Relaxed crystal structures

LaScPt2Ge2 (P-3m1), relaxed in r2SCAN:
{"group": "P-3m1", "cell": {"a": 4.386, "c": 7.19}, "sites": [["La", "1a", 0, 0, 0], ["Sc", "1b", 0, 0, 0.5], ["Pt", "2d", "1/3", "2/3", 0.3102], ["Ge", "2d", "1/3", "2/3", 0.708]]}

LaScPt (P4/nmm), relaxed in r2SCAN:
{"group": "P4/nmm", "origin": 2, "cell": {"a": 4.674, "c": 6.855}, "sites": [["La", "2c", 0.25, 0.25, 0.3776], ["Sc", "2a", 0.75, 0.25, 0], ["Pt", "2c", 0.25, 0.25, 0.7929]]}

La2Sc2Si2O (I4/mmm), relaxed in r2SCAN:
{"group": "I4/mmm", "cell": {"a": 4.319, "c": 16.256}, "sites": [["La", "4e", 0, 0, 0.1741], ["Sc", "4c", 0, 0.5, 0], ["Si", "4e", 0, 0, 0.3804], ["O", "2a", 0, 0, 0]]}

La2Sc2Si2O (I4/mmm), relaxed in PBEsol:
{"group": "I4/mmm", "cell": {"a": 4.281, "c": 15.874}, "sites": [["La", "4e", 0, 0, 0.1731], ["Sc", "4c", 0, 0.5, 0], ["Si", "4e", 0, 0, 0.3782], ["O", "2a", 0, 0, 0]]}

LaScHg (P4/nmm), relaxed in r2SCAN:
{"group": "P4/nmm", "origin": 2, "cell": {"a": 4.805, "c": 7.406}, "sites": [["La", "2c", 0.25, 0.25, 0.3679], ["Sc", "2a", 0.75, 0.25, 0], ["Hg", "2c", 0.25, 0.25, 0.7853]]}

LaScCd (P4/nmm), relaxed in r2SCAN:
{"group": "P4/nmm", "origin": 2, "cell": {"a": 4.836, "c": 7.533}, "sites": [["La", "2c", 0.25, 0.25, 0.3614], ["Sc", "2a", 0.75, 0.25, 0], ["Cd", "2c", 0.25, 0.25, 0.7784]]}

LaScPd (P4/nmm), relaxed in r2SCAN:
{"group": "P4/nmm", "origin": 2, "cell": {"a": 4.716, "c": 6.83}, "sites": [["La", "2c", 0.25, 0.25, 0.383], ["Sc", "2a", 0.75, 0.25, 0], ["Pd", "2c", 0.25, 0.25, 0.7967]]}

La2ScAl3 (R-3m), relaxed in r2SCAN:
{"group": "R-3m", "cell": {"a": 5.976, "c": 14.201}, "sites": [["La", "6c", 0, 0, 0.3757], ["Sc", "3a", 0, 0, 0], ["Al", "9d", 0.5, 0, 0.5]]}
